Relaxed structures from a DFT study of one NO molecule in fluorosilicate glass (SiOF) with 7% F (modelled as Si36F8O68)

They can include metastable forms, forms that only their symmetry keeps from distorting, and reference structures, such as a clean host or a free molecule. Many lattices were held, and may come from another functional. Learned potentials proposed many of the starting structures, and made any amorphous part.

A cell of the film with one added NO (8 F, 1 N, 69 O and 36 Si atoms, net moment 1 μB), relaxed in r2SCAN+rVV10:
114
Lattice="11.9523 0.2526 0.0195 0.2552 12.1574 0.1109 0.0205 0.1107 12.0461" pbc="T T T"
Si 3.6 1.256 0.138
O 8.889 10.158 0.169
F 4.395 6.918 0.38
O 1.059 8.784 0.638
O 7.936 6.291 0.935
Si 7.452 10.068 0.916
O 9.39 1.029 0.978
O 10.549 8.268 1.1
O 3.868 10.452 1.067
O 3.429 0.801 1.692
O 7.424 8.699 1.759
Si 11.912 8.805 1.817
O 7.231 11.278 1.964
Si 7.608 7.178 2.245
Si 3.402 11.432 2.284
Si 9.789 1.076 2.536
O 11.513 10.224 2.493
O 11.342 0.678 2.717
O 1.856 11.203 2.653
O 6.211 6.713 2.924
O 0.6 7.568 2.898
O 9.525 2.542 3.152
Si 0.349 11.188 3.198
F 3.438 4.37 3.32
O 8.779 7.066 3.351
Si 7.686 11.529 3.491
O 9.157 12.176 3.497
O 4.245 11.091 3.61
F 6.398 0.377 4.021
O 4.437 8.492 3.957
N 0.847 2.82 4.117
Si 5.471 7.272 4.249
O 1.536 1.903 4.327
O 7.707 10.163 4.345
O 11.07 6.248 4.372
Si 0.236 7.148 4.414
O 9.01 4.709 4.488
Si 9.469 6.238 4.548
Si 9.106 3.118 4.595
Si 4.243 9.922 4.713
Si 4.042 4.571 4.764
O 0.237 10.966 4.796
O 4.682 6.04 4.906
O 7.64 2.598 5.031
O 5.134 3.417 4.998
O 1.516 6.577 5.206
O 6.602 7.899 5.245
O 11.58 8.672 5.218
Si 6.913 9.459 5.576
O 2.884 9.904 5.569
O 10.156 2.634 5.721
O 5.474 10.187 5.734
Si 6.453 3.243 5.894
O 2.874 4.446 5.868
Si 11.696 10.128 5.903
O 9.119 6.897 5.978
F 6.904 4.691 6.388
Si 1.857 5.563 6.417
O 10.246 10.521 6.494
O 0.032 0.981 6.893
O 7.763 9.638 6.914
O 0.544 4.873 7.029
O 0.812 9.817 7.107
Si 2.391 10.194 7.079
Si 10.612 2.065 7.155
O 6.166 2.369 7.204
O 2.536 11.772 7.429
F 2.555 6.404 7.562
Si 9.233 6.962 7.58
Si 9.218 9.879 7.57
F 2.225 2.163 7.676
Si 1.364 0.843 7.797
O 9.482 1.135 7.829
O 9.76 8.425 8.038
O 10.22 5.836 8.141
O 3.264 9.321 8.113
O 10.93 3.303 8.155
Si 11.452 4.821 8.235
F 7.797 6.742 8.199
Si 6.566 2.288 8.756
O 9.047 10.889 8.809
Si 8.712 0.312 9.002
O 7.161 0.804 9.049
O 7.753 3.352 9.146
O 0.876 0.675 9.312
F 0.211 4.757 9.611
O 5.274 2.685 9.651
Si 3.29 8.954 9.686
O 4.039 7.542 9.928
O 1.737 8.935 10.159
O 9.396 0.553 10.438
O 4.065 10.114 10.499
Si 8.119 3.877 10.647
O 8.54 5.424 10.619
O 4.697 5.089 10.712
Si 0.867 0.597 10.917
O 6.481 7.07 10.887
O 11.153 9.619 10.918
Si 5.23 3.589 11.01
Si 4.916 6.672 10.962
O 9.006 7.938 11.056
O 9.356 3.058 11.253
Si 0.779 9.608 11.26
O 4.568 0.269 11.437
Si 7.985 6.724 11.385
O 1.085 11.188 11.427
O 2.163 1.344 11.495
O 11.531 1.608 11.529
Si 9.923 1.583 11.56
O 6.768 3.685 11.55
Si 9.91 9.052 11.803
Si 4.768 10.815 11.76
O 6.265 10.225 11.896
O 4.277 2.834 12.07

A cell of the film with one added NO (8 F, 1 N, 69 O and 36 Si atoms, net moment 1 μB), relaxed in r2SCAN+rVV10:
114
Lattice="11.9523 0.2526 0.0195 0.2552 12.1574 0.1109 0.0205 0.1107 12.0461" pbc="T T T"
Si 3.588 1.251 0.116
O 8.902 10.153 0.173
F 4.38 6.912 0.368
O 1.062 8.766 0.638
O 7.931 6.29 0.94
Si 7.461 10.069 0.913
O 9.385 1.042 0.986
O 10.552 8.253 1.098
O 3.885 10.446 1.062
O 3.4 0.798 1.67
O 7.42 8.7 1.755
Si 11.913 8.791 1.817
O 7.244 11.28 1.961
Si 7.606 7.182 2.248
Si 3.4 11.426 2.272
Si 9.801 1.075 2.54
O 11.51 10.209 2.492
O 1.857 11.167 2.638
O 11.352 0.666 2.699
O 6.211 6.719 2.932
O 0.6 7.557 2.902
O 9.556 2.539 3.17
Si 0.353 11.175 3.189
F 3.401 4.392 3.346
O 8.781 7.079 3.351
Si 7.695 11.531 3.489
O 9.166 12.178 3.501
O 4.246 11.107 3.602
F 6.404 0.379 4.015
O 4.441 8.508 3.954
O 0.894 2.736 4.09
Si 5.468 7.285 4.253
O 7.713 10.165 4.342
N 1.557 1.82 4.367
O 11.068 6.244 4.38
Si 0.235 7.144 4.419
O 8.999 4.715 4.47
Si 9.464 6.242 4.546
Si 9.104 3.126 4.598
Si 4.247 9.94 4.708
Si 4.03 4.589 4.78
O 12.187 11.216 4.808
O 4.674 6.058 4.915
O 7.631 2.604 5.01
O 5.126 3.434 4.994
O 1.513 6.574 5.215
O 11.582 8.67 5.221
O 6.599 7.91 5.25
Si 6.914 9.471 5.576
O 2.889 9.921 5.566
O 5.478 10.205 5.728
O 10.136 2.667 5.751
Si 6.45 3.249 5.881
O 2.88 4.462 5.904
Si 11.698 10.129 5.9
O 9.112 6.894 5.979
F 6.908 4.693 6.38
Si 1.853 5.576 6.44
O 10.249 10.521 6.495
O 0.052 1.025 6.876
O 7.763 9.65 6.914
O 0.541 4.878 7.044
O 0.817 9.827 7.102
Si 2.395 10.207 7.075
Si 10.62 2.084 7.168
O 6.169 2.371 7.189
O 2.538 11.785 7.427
F 2.533 6.433 7.583
Si 9.225 6.963 7.58
Si 9.22 9.881 7.57
Si 1.362 0.848 7.809
O 9.51 1.13 7.841
F 2.235 2.165 7.762
O 9.754 8.424 8.037
O 10.209 5.836 8.145
O 3.267 9.332 8.109
O 10.937 3.309 8.183
F 7.787 6.746 8.198
Si 11.448 4.831 8.252
Si 6.569 2.288 8.742
O 9.055 10.889 8.812
Si 8.72 0.312 9.004
O 7.169 0.806 9.031
O 7.753 3.353 9.137
O 0.827 0.629 9.303
O 5.274 2.681 9.635
F 0.204 4.785 9.626
Si 3.295 8.954 9.679
O 4.042 7.54 9.915
O 1.745 8.935 10.158
O 9.385 0.549 10.449
O 4.076 10.109 10.495
Si 8.115 3.874 10.642
O 8.533 5.421 10.622
O 4.694 5.085 10.703
Si 0.852 0.579 10.911
O 6.476 7.068 10.89
O 11.158 9.603 10.915
Si 5.225 3.582 10.995
Si 4.912 6.668 10.954
O 9.001 7.934 11.058
O 9.354 3.057 11.248
Si 0.782 9.596 11.263
O 4.569 0.266 11.429
Si 7.979 6.721 11.389
O 1.081 11.176 11.444
O 2.16 1.333 11.453
O 11.526 1.599 11.533
O 6.762 3.674 11.54
Si 9.917 1.583 11.564
Si 9.915 9.042 11.803
Si 4.779 10.813 11.754
O 6.28 10.232 11.887
O 4.266 2.828 12.05

A cell of the film with one added NO (8 F, 1 N, 69 O and 36 Si atoms, net moment 1 μB), relaxed in r2SCAN+rVV10:
114
Lattice="11.9523 0.2526 0.0195 0.2552 12.1574 0.1109 0.0205 0.1107 12.0461" pbc="T T T"
Si 3.6 1.253 0.138
O 8.89 10.153 0.182
F 4.395 6.923 0.381
O 1.06 8.774 0.648
O 7.93 6.289 0.945
Si 7.451 10.064 0.926
O 9.391 1.051 0.998
O 10.549 8.265 1.11
O 3.861 10.445 1.06
N 10.981 4.715 1.545
O 3.434 0.793 1.692
O 0.127 4.187 1.8
O 7.416 8.694 1.768
Si 11.91 8.803 1.827
O 7.237 11.274 1.976
Si 7.607 7.174 2.256
Si 3.407 11.425 2.282
O 11.517 10.229 2.494
Si 9.797 1.079 2.554
O 11.352 0.687 2.725
O 1.862 11.206 2.669
O 6.214 6.704 2.94
O 0.59 7.568 2.914
O 9.543 2.543 3.183
F 3.51 4.384 3.221
Si 0.351 11.19 3.203
O 8.784 7.071 3.359
Si 7.695 11.52 3.503
O 9.165 12.172 3.507
O 4.256 11.078 3.603
F 6.408 0.365 4.04
O 4.431 8.481 3.967
Si 5.464 7.259 4.261
O 11.073 6.248 4.405
Si 0.224 7.163 4.434
O 7.714 10.15 4.352
O 9.008 4.713 4.492
Si 9.098 3.123 4.619
Si 9.467 6.242 4.558
Si 4.03 4.556 4.699
Si 4.244 9.915 4.714
O 12.184 11.224 4.821
O 4.664 6.024 4.905
O 7.624 2.605 5.024
O 5.111 3.403 4.986
O 1.506 6.626 5.245
O 11.546 8.688 5.217
O 6.592 7.888 5.259
Si 6.912 9.45 5.582
O 2.884 9.912 5.569
O 2.797 4.408 5.73
O 5.475 10.182 5.734
O 10.13 2.652 5.764
Si 6.431 3.245 5.884
Si 11.684 10.139 5.909
O 9.107 6.9 5.987
F 6.875 4.698 6.37
Si 1.873 5.547 6.391
O 10.24 10.539 6.509
O 0.05 1.009 6.895
O 7.76 9.634 6.921
O 0.571 4.883 7.051
O 0.808 9.816 7.104
Si 2.387 10.193 7.079
Si 10.627 2.08 7.181
O 6.156 2.374 7.198
O 2.534 11.768 7.437
F 2.674 6.31 7.522
Si 9.237 6.967 7.587
Si 9.212 9.884 7.579
F 2.25 2.155 7.719
Si 1.371 0.844 7.812
O 9.515 1.138 7.869
O 9.762 8.432 8.042
O 10.236 5.846 8.138
O 3.254 9.311 8.112
O 10.954 3.316 8.18
F 7.806 6.739 8.216
Si 11.47 4.836 8.251
Si 6.565 2.299 8.75
O 9.035 10.892 8.819
Si 8.717 0.314 9.021
O 7.171 0.821 9.049
O 7.744 3.374 9.133
O 0.867 0.657 9.32
O 5.271 2.688 9.647
F 0.217 4.788 9.631
Si 3.291 8.951 9.686
O 4.04 7.539 9.929
O 1.741 8.935 10.169
O 9.386 0.53 10.468
O 4.073 10.112 10.492
Si 8.119 3.879 10.64
O 8.549 5.423 10.629
O 4.692 5.088 10.72
Si 0.863 0.591 10.926
O 6.482 7.063 10.89
O 11.154 9.614 10.928
Si 5.229 3.587 11.009
Si 4.917 6.67 10.965
O 9.005 7.936 11.067
O 9.351 3.045 11.231
Si 0.78 9.604 11.272
O 4.567 0.265 11.435
Si 7.986 6.72 11.395
O 1.083 11.183 11.446
O 2.161 1.34 11.497
O 11.527 1.604 11.536
O 6.769 3.683 11.544
Si 9.919 1.579 11.57
Si 9.91 9.049 11.812
Si 4.768 10.812 11.758
O 6.266 10.225 11.904
O 4.281 2.828 12.069

A cell of the film with one added NO (8 F, 1 N, 69 O and 36 Si atoms, net moment 1 μB), relaxed in r2SCAN+rVV10:
114
Lattice="11.9523 0.2526 0.0195 0.2552 12.1574 0.1109 0.0205 0.1107 12.0461" pbc="T T T"
Si 3.603 1.255 0.144
O 8.895 10.149 0.18
F 4.397 6.918 0.388
O 1.07 8.772 0.649
Si 7.458 10.062 0.929
O 9.41 1.046 1.005
O 7.939 6.281 0.953
O 10.933 5.041 1.057
O 10.556 8.273 1.121
O 3.871 10.449 1.07
N 11.38 4.054 1.486
O 3.443 0.797 1.698
O 7.42 8.69 1.768
Si 11.921 8.808 1.831
O 7.25 11.27 1.981
Si 7.613 7.171 2.261
Si 3.417 11.429 2.291
O 11.53 10.236 2.495
Si 9.812 1.081 2.562
O 11.367 0.693 2.743
O 1.874 11.21 2.68
O 6.223 6.699 2.949
O 0.605 7.577 2.92
O 9.534 2.539 3.194
Si 0.363 11.193 3.212
F 3.483 4.402 3.266
O 8.79 7.069 3.362
Si 7.712 11.518 3.506
O 9.183 12.166 3.51
O 4.268 11.087 3.612
F 6.427 0.366 4.043
O 4.454 8.489 3.963
Si 5.477 7.264 4.269
O 11.079 6.244 4.387
Si 0.229 7.16 4.433
O 7.729 10.149 4.357
O 9.011 4.714 4.497
Si 9.099 3.123 4.63
Si 9.475 6.241 4.562
Si 4.031 4.573 4.734
Si 4.26 9.919 4.717
O 0.243 10.963 4.809
O 4.673 6.039 4.925
O 7.626 2.609 5.041
O 5.116 3.418 4.999
O 1.508 6.617 5.246
O 11.549 8.68 5.223
O 6.608 7.891 5.265
Si 6.927 9.453 5.588
O 2.9 9.901 5.571
O 5.49 10.185 5.74
O 10.134 2.655 5.773
O 2.82 4.429 5.79
Si 6.433 3.252 5.898
Si 11.695 10.131 5.916
O 9.128 6.899 5.993
F 6.883 4.702 6.387
Si 1.868 5.563 6.417
O 10.255 10.536 6.522
O 0.052 1.005 6.9
O 7.774 9.637 6.928
O 0.563 4.891 7.064
O 0.824 9.803 7.107
Si 2.401 10.189 7.079
Si 10.629 2.077 7.188
O 6.151 2.379 7.209
O 2.542 11.768 7.42
F 2.636 6.356 7.55
Si 9.241 6.966 7.595
Si 9.225 9.883 7.59
F 2.256 2.154 7.709
Si 1.381 0.84 7.805
O 9.517 1.135 7.875
O 9.77 8.428 8.053
O 3.27 9.318 8.118
O 10.958 3.311 8.191
O 10.225 5.837 8.155
F 7.803 6.748 8.211
Si 11.465 4.834 8.264
Si 6.565 2.291 8.758
O 9.047 10.889 8.831
Si 8.716 0.313 9.026
O 7.166 0.809 9.042
O 7.751 3.356 9.147
O 0.893 0.647 9.317
F 0.212 4.784 9.645
O 5.274 2.684 9.657
Si 3.3 8.952 9.692
O 4.051 7.542 9.935
O 1.748 8.93 10.169
O 9.371 0.543 10.477
O 4.076 10.114 10.503
O 8.542 5.42 10.628
Si 8.121 3.873 10.651
O 4.705 5.089 10.723
Si 0.874 0.584 10.922
O 6.49 7.071 10.905
O 11.162 9.61 10.93
Si 5.233 3.586 11.016
Si 4.925 6.672 10.973
O 9.019 7.927 11.076
O 9.36 3.055 11.252
Si 0.789 9.599 11.272
O 4.57 0.268 11.44
Si 7.993 6.717 11.403
O 1.093 11.178 11.445
O 2.163 1.34 11.505
O 11.532 1.597 11.516
Si 9.926 1.583 11.577
O 6.772 3.676 11.556
Si 9.919 9.046 11.818
Si 4.774 10.815 11.766
O 6.272 10.228 11.909
O 4.278 2.833 12.075

A cell of the film with one added NO (8 F, 1 N, 69 O and 36 Si atoms, net moment 1 μB), relaxed in r2SCAN+rVV10:
114
Lattice="11.9523 0.2526 0.0195 0.2552 12.1574 0.1109 0.0205 0.1107 12.0461" pbc="T T T"
Si 3.593 1.253 0.148
O 1.758 5.477 0.078
O 8.889 10.142 0.189
F 4.399 6.899 0.399
O 1.066 8.777 0.654
N 1.198 4.834 0.872
Si 7.45 10.056 0.932
O 9.392 1.026 1.001
O 7.93 6.276 0.956
O 10.555 8.261 1.123
O 3.863 10.446 1.073
O 3.436 0.795 1.703
O 7.41 8.684 1.77
Si 11.918 8.805 1.834
O 7.239 11.264 1.986
Si 7.601 7.165 2.264
Si 3.408 11.427 2.294
O 11.519 10.231 2.498
Si 9.795 1.071 2.559
O 11.351 0.687 2.74
O 1.863 11.209 2.679
O 6.209 6.697 2.95
O 0.609 7.58 2.924
O 9.522 2.535 3.176
F 3.504 4.398 3.227
Si 0.352 11.19 3.213
O 8.777 7.062 3.367
Si 7.7 11.509 3.512
O 9.17 12.16 3.516
O 4.257 11.08 3.616
O 4.436 8.482 3.974
F 6.414 0.355 4.051
Si 5.463 7.258 4.272
O 11.074 6.249 4.385
Si 0.228 7.161 4.435
O 7.718 10.138 4.36
O 9.015 4.706 4.504
Si 9.098 3.115 4.616
Si 9.471 6.235 4.562
Si 4.029 4.558 4.706
Si 4.248 9.916 4.724
O 12.186 11.216 4.829
O 4.659 6.027 4.918
O 7.624 2.604 5.035
O 5.114 3.407 4.985
O 1.506 6.614 5.246
O 11.549 8.679 5.229
O 6.594 7.882 5.27
Si 6.916 9.443 5.592
O 2.89 9.909 5.581
O 10.136 2.629 5.749
O 2.799 4.402 5.739
O 5.481 10.179 5.744
Si 6.431 3.25 5.888
Si 11.688 10.131 5.918
O 9.124 6.893 5.994
F 6.874 4.704 6.371
Si 1.866 5.536 6.394
O 10.244 10.531 6.52
O 0.049 0.993 6.899
O 7.765 9.627 6.93
O 0.558 4.869 7.039
O 0.813 9.808 7.113
Si 2.392 10.187 7.091
Si 10.623 2.063 7.172
O 6.15 2.385 7.206
F 2.654 6.3 7.533
O 2.537 11.762 7.451
Si 9.243 6.96 7.595
Si 9.217 9.876 7.589
F 2.245 2.151 7.715
Si 1.37 0.838 7.816
O 9.508 1.124 7.86
O 9.765 8.423 8.053
O 3.26 9.304 8.123
O 10.941 3.303 8.17
Si 11.466 4.819 8.246
O 10.237 5.838 8.154
F 7.808 6.732 8.216
Si 6.562 2.289 8.755
O 9.04 10.883 8.83
Si 8.711 0.308 9.017
O 7.161 0.805 9.035
O 7.749 3.349 9.153
O 0.867 0.662 9.326
F 0.227 4.756 9.622
O 5.271 2.676 9.656
Si 3.29 8.946 9.698
O 4.038 7.535 9.946
O 1.738 8.928 10.172
O 9.371 0.544 10.465
O 4.068 10.109 10.506
O 8.534 5.414 10.636
Si 8.115 3.867 10.658
O 4.706 5.082 10.716
Si 0.86 0.587 10.931
O 6.481 7.069 10.906
O 11.154 9.603 10.935
Si 5.227 3.579 11.015
Si 4.917 6.663 10.977
O 9.01 7.921 11.081
O 9.353 3.05 11.265
Si 0.78 9.598 11.276
O 4.561 0.266 11.444
Si 7.982 6.713 11.406
O 1.079 11.178 11.443
O 2.155 1.336 11.509
O 11.522 1.597 11.538
Si 9.914 1.574 11.578
O 6.765 3.666 11.56
Si 9.913 9.039 11.824
Si 4.766 10.813 11.769
O 6.265 10.226 11.911
O 4.268 2.831 12.075

A cell of the film with one added NO (8 F, 1 N, 69 O and 36 Si atoms, net moment 1 μB), relaxed in r2SCAN+rVV10:
114
Lattice="11.9523 0.2526 0.0195 0.2552 12.1574 0.1109 0.0205 0.1107 12.0461" pbc="T T T"
O 4.255 2.711 0.03
Si 3.597 1.245 0.15
O 8.888 10.142 0.189
F 4.384 6.873 0.398
O 1.063 8.8 0.659
O 1.165 4.922 0.786
Si 7.45 10.054 0.935
O 9.397 1.024 1.001
O 7.932 6.273 0.96
O 10.556 8.264 1.122
O 3.863 10.438 1.08
O 3.437 0.788 1.704
O 7.414 8.682 1.775
Si 11.915 8.812 1.835
O 7.237 11.262 1.988
Si 7.604 7.163 2.268
Si 3.407 11.421 2.298
O 11.512 10.231 2.51
Si 9.795 1.071 2.559
O 11.351 0.687 2.746
O 1.86 11.207 2.681
O 0.608 7.58 2.919
O 6.211 6.696 2.954
O 9.522 2.537 3.172
F 3.508 4.398 3.236
Si 0.351 11.19 3.219
O 8.78 7.06 3.37
Si 7.698 11.51 3.513
O 9.167 12.164 3.516
O 4.254 11.078 3.621
O 4.439 8.481 3.978
F 6.411 0.355 4.051
Si 5.467 7.257 4.277
O 11.079 6.249 4.385
Si 0.231 7.163 4.432
O 7.719 10.141 4.364
O 9.021 4.705 4.508
Si 9.099 3.113 4.614
Si 9.476 6.234 4.565
Si 4.03 4.56 4.715
Si 4.25 9.914 4.73
O 0.238 10.965 4.817
O 4.664 6.027 4.927
O 7.623 2.605 5.03
O 5.113 3.406 4.995
O 1.51 6.619 5.244
O 11.551 8.681 5.225
O 6.598 7.883 5.273
Si 6.918 9.444 5.596
O 2.891 9.904 5.587
O 10.136 2.62 5.745
O 2.8 4.407 5.747
O 5.482 10.178 5.749
Si 6.434 3.247 5.891
Si 11.691 10.13 5.921
O 9.129 6.891 5.997
F 6.88 4.699 6.377
Si 1.865 5.543 6.397
O 10.247 10.527 6.523
O 0.054 0.99 6.892
O 7.768 9.626 6.934
O 0.555 4.879 7.04
O 0.814 9.803 7.117
Si 2.393 10.181 7.096
Si 10.627 2.058 7.168
O 6.158 2.377 7.207
F 2.65 6.309 7.538
O 2.539 11.756 7.457
Si 9.242 6.956 7.598
Si 9.221 9.872 7.593
F 2.256 2.15 7.691
Si 1.377 0.841 7.809
O 9.516 1.118 7.86
O 9.768 8.419 8.057
O 3.26 9.298 8.128
O 10.945 3.3 8.162
Si 11.464 4.818 8.245
O 10.231 5.832 8.16
F 7.805 6.733 8.216
Si 6.568 2.281 8.756
O 9.048 10.878 8.835
Si 8.719 0.303 9.018
O 7.169 0.798 9.034
O 7.753 3.344 9.155
O 0.874 0.688 9.321
F 0.226 4.75 9.622
O 5.276 2.661 9.658
Si 3.287 8.934 9.702
O 4.036 7.524 9.946
O 1.735 8.916 10.175
O 9.379 0.543 10.466
O 4.065 10.096 10.513
O 8.53 5.412 10.637
Si 8.117 3.863 10.659
O 4.713 5.069 10.706
Si 0.864 0.593 10.924
O 6.475 7.064 10.917
O 11.151 9.604 10.933
Si 5.232 3.567 11.014
Si 4.913 6.65 10.976
O 9.006 7.92 11.083
O 9.358 3.051 11.266
Si 0.777 9.6 11.271
O 4.56 0.255 11.445
Si 7.979 6.711 11.41
O 1.081 11.181 11.419
O 2.158 1.335 11.512
O 11.527 1.599 11.539
Si 9.92 1.575 11.579
O 6.769 3.657 11.562
Si 9.911 9.039 11.823
Si 4.764 10.802 11.773
O 6.263 10.218 11.916
N 1.655 5.747 12.04

A cell of the film with one added NO (8 F, 1 N, 69 O and 36 Si atoms, net moment 1 μB), relaxed in r2SCAN+rVV10:
114
Lattice="11.9523 0.2526 0.0195 0.2552 12.1574 0.1109 0.0205 0.1107 12.0461" pbc="T T T"
O 4.324 2.719 0.112
Si 3.642 1.269 0.237
O 8.846 10.224 0.179
F 4.476 6.988 0.5
O 1.029 8.932 0.648
O 7.956 6.339 0.943
O 9.453 1.036 0.973
Si 7.43 10.096 0.961
O 10.534 8.368 1.116
O 3.837 10.467 1.136
O 3.513 0.813 1.793
O 7.475 8.739 1.823
Si 11.894 8.917 1.829
O 7.193 11.312 1.999
Si 7.63 7.2 2.267
Si 3.416 11.455 2.362
Si 9.793 1.118 2.543
O 11.496 10.321 2.535
O 1.857 11.286 2.718
O 11.346 0.762 2.801
O 6.218 6.734 2.909
O 0.604 7.671 2.889
O 9.479 2.591 3.124
F 3.565 4.377 3.237
Si 0.35 11.263 3.259
O 8.784 7.041 3.383
Si 7.676 11.576 3.517
O 9.148 12.219 3.49
O 4.244 11.087 3.688
O 4.445 8.493 3.993
F 6.393 0.426 4.053
Si 5.497 7.282 4.246
O 11.106 6.294 4.335
Si 0.246 7.216 4.395
O 7.715 10.221 4.384
Si 9.13 3.11 4.609
O 9.093 4.706 4.573
Si 9.514 6.246 4.576
Si 4.082 4.574 4.714
Si 4.252 9.906 4.776
O 4.722 6.038 4.894
O 0.257 11.006 4.853
O 5.164 3.428 5.019
O 7.668 2.608 5.077
O 1.533 6.642 5.177
O 6.657 7.911 5.209
O 11.571 8.715 5.224
Si 6.94 9.465 5.594
O 2.897 9.879 5.636
O 10.205 2.531 5.664
O 2.847 4.455 5.741
O 5.49 10.16 5.791
Si 6.478 3.272 5.922
Si 11.703 10.157 5.94
O 9.204 6.915 6.014
Si 1.837 5.552 6.331
F 6.966 4.724 6.372
O 10.257 10.564 6.532
O 0.512 4.825 6.876
O 7.794 9.612 6.933
O 11.978 1.168 6.992
Si 10.615 2.031 7.136
O 0.812 9.8 7.147
Si 2.394 10.164 7.143
O 6.168 2.434 7.25
F 2.276 2.151 7.428
F 2.484 6.332 7.548
O 2.543 11.735 7.514
Si 9.333 6.993 7.614
O 5.26 7.088 7.552
Si 9.233 9.906 7.602
Si 1.42 0.872 7.789
O 9.448 1.151 7.814
N 5.201 5.987 7.92
O 10.898 3.315 8.087
O 9.818 8.469 8.073
Si 11.507 4.799 8.162
O 10.341 5.894 8.192
F 7.905 6.74 8.241
O 3.261 9.28 8.175
Si 6.568 2.348 8.803
O 9.016 10.922 8.831
Si 8.7 0.35 9.015
O 7.156 0.86 9.094
O 7.762 3.405 9.181
O 1.073 0.926 9.346
F 0.387 4.658 9.478
O 5.284 2.749 9.71
Si 3.251 8.957 9.76
O 3.968 7.545 10.072
O 1.684 8.963 10.175
O 9.429 0.605 10.427
O 8.571 5.475 10.64
O 4.019 10.127 10.565
Si 8.138 3.932 10.678
Si 0.922 0.709 10.928
O 4.66 5.115 10.868
O 6.475 7.084 10.898
O 11.111 9.71 10.922
Si 5.249 3.625 11.089
Si 4.912 6.698 11.067
O 8.989 8.004 11.069
Si 0.739 9.7 11.246
O 9.366 3.102 11.283
O 1.07 11.278 11.322
Si 7.989 6.771 11.394
O 4.562 0.266 11.497
O 11.558 1.699 11.5
Si 9.953 1.629 11.556
O 6.795 3.751 11.593
O 2.178 1.381 11.66
Si 9.88 9.13 11.814
Si 4.735 10.814 11.826
O 6.222 10.196 11.964

A cell of the film with one added NO (8 F, 1 N, 69 O and 36 Si atoms, net moment 1 μB), relaxed in r2SCAN+rVV10:
114
Lattice="11.9523 0.2526 0.0195 0.2552 12.1574 0.1109 0.0205 0.1107 12.0461" pbc="T T T"
O 4.237 2.631 0.046
O 8.776 10.164 0.124
Si 3.603 1.17 0.249
F 4.378 6.757 0.513
O 0.951 9.086 0.611
Si 7.384 10.02 0.942
O 9.482 1.017 0.971
O 7.894 6.242 0.96
O 10.511 8.391 1.115
O 3.823 10.41 1.221
O 3.567 0.776 1.825
O 7.48 8.669 1.813
Si 11.86 8.987 1.811
O 7.166 11.263 1.953
Si 7.588 7.129 2.273
Si 3.41 11.439 2.412
Si 9.777 1.115 2.547
O 11.456 10.359 2.572
O 1.836 11.316 2.711
O 0.617 7.735 2.842
O 11.327 0.786 2.857
O 6.165 6.711 2.921
O 9.438 2.587 3.116
F 3.708 4.43 3.094
Si 0.343 11.287 3.286
O 8.74 6.927 3.38
Si 7.652 11.545 3.466
O 9.117 12.201 3.458
O 4.204 11.085 3.757
F 6.373 0.398 4.004
O 4.435 8.484 4.033
O 11.122 6.333 4.263
Si 0.266 7.251 4.344
Si 5.476 7.26 4.276
O 7.686 10.176 4.309
Si 9.146 3.063 4.63
Si 4.09 4.558 4.619
Si 9.547 6.214 4.573
O 9.209 4.657 4.683
Si 4.258 9.892 4.826
O 4.7 6.019 4.936
O 0.321 11.017 4.879
O 5.151 3.404 4.968
O 7.664 2.619 5.086
O 1.552 6.67 5.122
O 6.656 7.88 5.216
O 11.601 8.733 5.205
O 2.768 4.393 5.526
O 10.207 2.372 5.632
Si 6.961 9.44 5.56
O 2.926 9.854 5.714
O 5.524 10.152 5.802
Si 6.444 3.256 5.904
Si 11.751 10.158 5.948
O 9.242 6.922 5.991
Si 1.871 5.53 6.223
F 6.875 4.709 6.396
O 10.314 10.584 6.539
O 0.537 4.869 6.832
O 7.889 9.622 6.834
O 0.039 0.842 7.035
Si 10.631 1.971 7.132
F 2.315 2.098 7.223
O 6.118 2.378 7.204
O 0.825 9.771 7.178
Si 2.404 10.13 7.212
F 2.666 6.22 7.405
Si 9.354 6.979 7.593
Si 9.284 9.893 7.575
O 2.561 11.691 7.614
Si 1.474 0.88 7.777
O 9.467 1.133 7.863
O 10.921 3.314 7.992
Si 11.533 4.793 8.106
O 9.842 8.45 8.058
O 10.354 5.874 8.175
F 7.917 6.72 8.204
N 5.88 8.411 8.248
O 3.239 9.219 8.244
Si 6.527 2.259 8.751
O 9.032 10.876 8.819
Si 8.681 0.297 9.011
O 7.126 0.774 9.024
O 6.245 9.192 9.033
O 7.708 3.324 9.15
O 1.241 1.139 9.339
F 0.415 4.623 9.423
O 5.236 2.617 9.663
Si 3.163 8.833 9.813
O 3.886 7.424 10.1
O 1.583 8.794 10.168
O 9.341 0.539 10.457
O 8.481 5.398 10.627
Si 8.076 3.847 10.651
O 3.876 9.996 10.677
Si 0.906 0.685 10.845
O 4.636 4.995 10.76
O 6.398 6.992 10.94
O 11.022 9.621 10.855
Si 5.196 3.503 11.031
O 0.966 11.237 10.976
Si 4.842 6.565 11.067
O 8.931 7.907 11.099
Si 0.643 9.665 11.141
O 9.327 3.05 11.252
O 11.523 1.651 11.397
Si 7.919 6.681 11.413
Si 9.924 1.584 11.532
O 6.736 3.62 11.561
O 4.758 12.316 11.607
O 2.1 1.191 11.782
Si 9.818 9.069 11.794
Si 4.666 10.712 11.874
O 6.148 10.082 11.98
